Relaxed surfaces of SnSc2Sb2S8 (C2/m)

Miller indices refer to the conventional cell with roughly a = 12.7 Å, b = 7.4 Å, c = 7.9 Å, beta = 121.8°. A slab's termination, or an adsorbate's site, needn't be the most stable one. Unless it was free, the lattice is the bulk crystal's, which may come from another functional.

A (001) slab (16 S, 4 Sb, 4 Sc and 2 Sn atoms), relaxed in r2SCAN+rVV10:
26
Lattice="7.3911 0 0 -3.6308 6.4379 0 0 0 27.6485" pbc="T T F"
Sb -0.061 4.353 7.52
S 0.022 2.221 8.744
S 1.837 5.327 8.744
S 3.679 2.168 8.937
S -1.809 5.374 8.864
Sc -1.809 3.22 10.326
Sn 1.877 3.221 10.308
Sc 0.067 6.432 10.326
S 0.095 4.262 11.719
S 5.552 1.074 11.796
S 1.917 1.115 11.864
S 3.731 4.22 11.864
Sb 3.793 2.102 13.19
Sb -3.616 6.429 14.458
S 1.89 0.978 15.784
S 3.837 4.311 15.784
S 5.647 1.019 15.852
S 0.082 4.269 15.93
Sc 0.11 2.099 17.323
Sn -1.701 5.31 17.341
Sc 1.986 5.311 17.323
S -3.503 6.363 18.712
S 1.986 3.157 18.785
S -1.66 3.204 18.905
S 0.154 6.31 18.905
Sb 0.238 4.178 20.128
